Relaxed structures: R-3m NaHoS2(0001) on C2/m Al2O3(100)

6 cells of NaHoS2(0001) on 5 of Al2O3(100), with [2-1-10] along [02-1]; the film is strained by +3.3% and −1.9% in the plane and −0.4% along its normal. The learned potential PET-MAD placed the film on the substrate, for up to three pairs of terminations. DFT then relaxed up to 6 Å on each side of the interface, with the rest of the substrate held and the rest of the film rigid, and the same atoms of each slab alone.

The interface (80 Al, 18 Ho, 18 Na, 120 O and 36 S atoms), relaxed in r2SCAN+rVV10:
272
Lattice="-5.8057 5.6097 0 -8.7086 -5.6097 0 0 0 56" pbc="T T F"
O -7.257 -4.471 6.904
O -13.063 -1.299 6.929
O -10.161 -1.299 6.929
O -7.258 -1.299 6.929
O -4.355 -1.299 6.929
O -10.16 1.139 6.904
O -7.257 1.139 6.904
O -4.354 1.139 6.904
O -1.451 1.139 6.904
O -7.258 4.311 6.929
Al -11.611 -0.076 7.163
Al -8.708 -0.076 7.163
Al -5.805 -0.076 7.163
Al -2.902 -0.076 7.163
Al -5.805 5.534 7.163
Al -10.159 -2.891 7.743
Al -7.256 -2.891 7.743
Al -10.159 2.719 7.743
Al -7.256 2.719 7.743
Al -4.353 2.719 7.743
O -8.708 -2.907 8.758
O -5.805 -2.907 8.758
O -8.708 2.703 8.758
O -5.805 2.703 8.758
O -2.902 2.703 8.758
O -11.611 -0.051 8.982
O -8.708 -0.051 8.982
O -5.805 -0.051 8.982
O -2.902 -0.051 8.982
O -5.805 5.559 8.982
Al -13.062 -0.087 9.948
Al -10.159 -0.087 9.948
Al -7.256 -0.087 9.948
Al -4.354 -0.087 9.948
Al -1.451 -0.087 9.948
Al -8.708 -2.812 10.64
Al -5.805 -2.812 10.64
Al -8.708 2.798 10.64
Al -5.805 2.798 10.64
Al -2.902 2.798 10.64
O -10.159 -1.645 10.732
O -7.256 -1.645 10.732
O -4.354 -1.645 10.732
O -7.256 3.965 10.732
O -4.354 3.965 10.732
O -10.159 -4.156 10.838
O -7.256 -4.156 10.838
O -10.159 1.454 10.838
O -7.256 1.454 10.838
O -4.353 1.454 10.838
O -8.709 -2.974 12.586
O -5.806 -2.974 12.586
O -8.709 2.636 12.586
O -5.806 2.636 12.586
O -2.903 2.636 12.586
O -8.709 -5.504 12.714
O -11.611 0.106 12.714
O -8.709 0.106 12.714
O -5.806 0.106 12.714
O -2.903 0.106 12.714
Al -7.257 -4.326 12.756
Al -10.16 1.284 12.756
Al -7.257 1.284 12.756
Al -4.354 1.284 12.756
Al -1.451 1.284 12.756
Al -11.611 -1.447 13.524
Al -8.709 -1.447 13.524
Al -5.806 -1.447 13.524
Al -2.903 -1.448 13.524
Al -5.806 4.162 13.524
O -10.16 -1.497 14.505
O -7.257 -1.497 14.505
O -4.354 -1.497 14.505
O -7.257 4.113 14.505
O -4.354 4.113 14.505
O -10.16 -4.204 14.614
O -7.257 -4.204 14.614
O -10.16 1.406 14.614
O -7.257 1.406 14.614
O -4.354 1.406 14.614
Al -8.709 -4.253 15.596
Al -11.611 1.357 15.596
Al -8.709 1.357 15.596
Al -5.806 1.357 15.596
Al -2.903 1.357 15.596
Al -13.063 -1.375 16.364
Al -10.16 -1.375 16.364
Al -7.257 -1.375 16.364
Al -4.354 -1.375 16.364
O -11.611 -0.197 16.406
O -8.709 -0.197 16.406
O -5.806 -0.197 16.406
O -2.903 -0.197 16.406
Al -7.257 4.235 16.364
O -5.806 5.413 16.406
O -11.611 -2.727 16.534
O -8.709 -2.727 16.534
O -5.806 -2.727 16.534
O -8.709 2.883 16.534
O -5.806 2.883 16.534
O -10.16 -1.549 18.288
O -7.257 -1.549 18.288
O -4.354 -1.549 18.288
O -7.257 4.061 18.288
O -4.354 4.061 18.288
O -10.16 -4.079 18.416
O -7.257 -4.079 18.416
O -10.16 1.531 18.416
O -7.257 1.531 18.416
O -4.354 1.531 18.416
Al -8.709 -2.901 18.457
Al -5.806 -2.901 18.457
Al -8.709 2.709 18.457
Al -5.806 2.709 18.457
Al -2.903 2.709 18.457
Al -13.063 -0.022 19.225
Al -10.16 -0.022 19.225
Al -7.257 -0.022 19.225
Al -4.354 -0.022 19.225
Al -1.451 -0.022 19.225
O -11.611 -0.072 20.207
O -8.709 -0.072 20.207
O -5.806 -0.072 20.207
O -2.903 -0.072 20.207
O -5.806 5.538 20.207
O -11.611 -2.778 20.316
O -8.709 -2.779 20.316
O -5.806 -2.779 20.316
O -8.709 2.831 20.316
O -5.806 2.831 20.316
Al -10.16 -2.828 21.298
Al -7.257 -2.828 21.298
Al -10.16 2.782 21.298
Al -7.257 2.782 21.298
Al -4.354 2.782 21.298
Al -8.709 -5.559 22.066
O -7.257 -4.381 22.108
Al -11.611 0.05 22.066
Al -8.709 0.05 22.066
Al -5.806 0.05 22.066
Al -2.903 0.05 22.066
O -10.16 1.228 22.108
O -7.257 1.228 22.108
O -4.354 1.228 22.108
O -1.451 1.228 22.108
O -13.063 -1.302 22.236
O -10.16 -1.302 22.236
O -7.257 -1.302 22.236
O -4.354 -1.302 22.236
O -7.257 4.308 22.236
O -11.614 -0.126 23.992
O -8.708 -0.126 23.99
O -5.809 -0.116 23.997
O -2.901 -0.122 23.991
O -5.803 5.488 23.999
O -11.612 -2.636 24.11
O -8.712 -2.641 24.117
O -5.811 -2.631 24.104
O -8.702 2.978 24.105
O -5.802 2.97 24.118
Al -10.162 -1.469 24.191
Al -7.264 -1.466 24.182
Al -4.355 -1.465 24.175
Al -7.249 4.144 24.182
Al -4.353 4.142 24.194
Al -8.706 -4.196 24.913
Al -11.621 1.418 24.878
Al -8.696 1.417 24.879
Al -5.81 1.417 24.915
Al -2.904 1.417 24.888
O -10.158 1.385 25.825
O -7.247 -4.239 25.873
O -7.268 1.392 25.882
O -4.346 1.379 25.869
O -1.462 1.377 25.868
O -4.356 -1.365 26.048
O -13.052 -1.385 26.087
O -10.169 -1.371 26.078
O -7.274 -1.359 26.057
O -7.24 4.242 26.064
Al -2.895 -1.375 27.037
Al -11.61 -1.398 27.102
Al -8.711 -1.375 27.09
Al -5.818 -1.387 27.052
Al -5.798 4.211 27.104
Al -10.161 1.447 27.62
Al -10.121 -4.226 27.687
Al -7.26 -4.191 27.715
Al -7.259 1.409 27.73
Al -4.385 1.379 27.689
O -5.796 -2.973 27.849
O -8.691 -5.423 27.901
O -8.708 -2.97 27.875
O -8.742 0.217 27.917
O -5.815 0.169 27.901
O -2.91 0.167 27.944
O -5.806 2.617 27.89
O -8.737 2.678 27.914
O -11.578 0.184 27.963
O -2.893 2.62 27.955
Na -3.722 -1.665 30.087
Na -10.564 0.028 30.203
Na -2.849 2.18 30.295
S -9.346 -4.14 31.525
S -5.426 -3.268 31.471
S -4.495 0.517 31.48
S -12.261 -1.344 31.599
S -8.37 -0.438 31.571
S -7.394 3.311 31.551
Ho -6.148 -1.055 32.962
Ho -2.236 -0.126 33.041
Ho -12.934 0.843 33.001
Ho -9.006 1.744 33.048
Ho -5.21 2.691 33.023
Ho -9.975 -1.984 33.105
S -7.738 -2.61 34.527
S -3.92 -1.669 34.499
S -10.693 0.213 34.535
S -6.781 1.101 34.522
S -2.949 2.054 34.527
S -5.826 4.876 34.523
Na -9.389 -4.171 36.3
Na -5.518 -3.236 36.3
Na -12.291 -1.367 36.3
Na -8.421 -0.432 36.3
Na -4.551 0.503 36.3
Na -7.453 3.308 36.3
S -10.013 -1.99 38.067
S -6.143 -1.056 38.067
S -2.272 -0.121 38.067
S -12.916 0.814 38.067
S -9.046 1.749 38.067
S -5.175 2.684 38.067
Ho -7.775 -2.614 39.563
Ho -3.905 -1.679 39.563
Ho -10.678 0.191 39.563
Ho -6.807 1.126 39.563
Ho -2.937 2.061 39.563
Ho -5.84 4.866 39.563
S -9.409 -4.173 41.058
S -5.539 -3.238 41.058
S -12.312 -1.368 41.058
S -8.441 -0.433 41.058
S -4.571 0.502 41.058
S -7.474 3.307 41.058
Na -10.034 -1.99 42.825
Na -6.163 -1.055 42.825
Na -2.293 -0.12 42.825
Na -12.937 0.815 42.825
Na -9.066 1.75 42.825
Na -5.196 2.685 42.825
S -7.809 -2.608 44.603
S -3.879 -1.69 44.603
S -10.653 0.18 44.603
S -6.841 1.132 44.603
S -2.912 2.05 44.603
S -5.874 4.871 44.603
Ho -5.572 -3.237 46.065
Ho -12.345 -1.367 46.065
Ho -4.604 0.503 46.065
Ho -9.392 -4.184 46.159
Ho -8.424 -0.444 46.159
Ho -7.456 3.296 46.159
S -6.195 -1.069 47.597
S -12.968 0.801 47.597
S -5.227 2.671 47.597
S -10.11 -1.985 47.658
S -2.369 -0.115 47.658
S -9.142 1.755 47.658
Na -4.032 -1.676 49.003
Na -10.805 0.194 49.003
Na -3.064 2.064 49.003

The strained slab of R-3m NaHoS2(0001) alone (18 Ho, 18 Na and 36 S atoms), relaxed in r2SCAN+rVV10:
72
Lattice="-5.8057 5.6097 0 -8.7086 -5.6097 0 0 0 32" pbc="T T F"
Na -3.784 -1.661 6.591
Na -10.558 0.209 6.591
Na -2.816 2.08 6.59
S -5.453 -3.22 7.932
S -12.226 -1.35 7.933
S -4.485 0.52 7.932
S -9.359 -4.137 7.993
S -8.391 -0.397 7.993
S -7.423 3.342 7.993
Ho -6.171 -1.026 9.414
Ho -12.945 0.844 9.414
Ho -5.204 2.714 9.414
Ho -9.985 -1.973 9.504
Ho -2.244 -0.103 9.504
Ho -9.017 1.767 9.504
S -7.751 -2.601 10.95
S -3.936 -1.649 10.956
S -10.709 0.22 10.957
S -6.783 1.139 10.95
S -2.968 2.09 10.957
S -5.816 4.879 10.95
Na -9.399 -4.153 12.736
Na -5.528 -3.218 12.736
Na -12.302 -1.348 12.736
Na -8.431 -0.413 12.736
Na -4.561 0.522 12.736
Na -7.464 3.327 12.736
S -10.023 -1.972 14.503
S -6.153 -1.037 14.503
S -2.283 -0.102 14.503
S -12.926 0.833 14.503
S -9.056 1.768 14.503
S -5.185 2.703 14.503
Ho -7.785 -2.595 15.999
Ho -3.915 -1.66 15.999
Ho -10.688 0.21 15.999
Ho -6.818 1.145 15.999
Ho -2.947 2.079 15.999
Ho -5.85 4.884 15.999
S -9.419 -4.154 17.495
S -5.549 -3.22 17.495
S -12.322 -1.35 17.495
S -8.452 -0.415 17.495
S -4.581 0.52 17.495
S -7.484 3.325 17.495
Na -10.044 -1.972 19.261
Na -6.174 -1.037 19.261
Na -2.303 -0.102 19.261
Na -12.947 0.833 19.261
Na -9.076 1.768 19.261
Na -5.206 2.703 19.261
S -7.819 -2.59 21.04
S -3.89 -1.671 21.04
S -10.663 0.198 21.04
S -6.852 1.15 21.04
S -2.922 2.068 21.04
S -5.884 4.89 21.04
Ho -5.582 -3.219 22.501
Ho -12.356 -1.349 22.501
Ho -4.615 0.521 22.501
Ho -9.402 -4.166 22.596
Ho -8.434 -0.426 22.596
Ho -7.467 3.314 22.596
S -6.205 -1.051 24.033
S -12.978 0.819 24.033
S -5.237 2.689 24.033
S -10.12 -1.967 24.094
S -2.379 -0.097 24.094
S -9.153 1.773 24.094
Na -4.042 -1.658 25.439
Na -10.816 0.212 25.439
Na -3.075 2.082 25.439
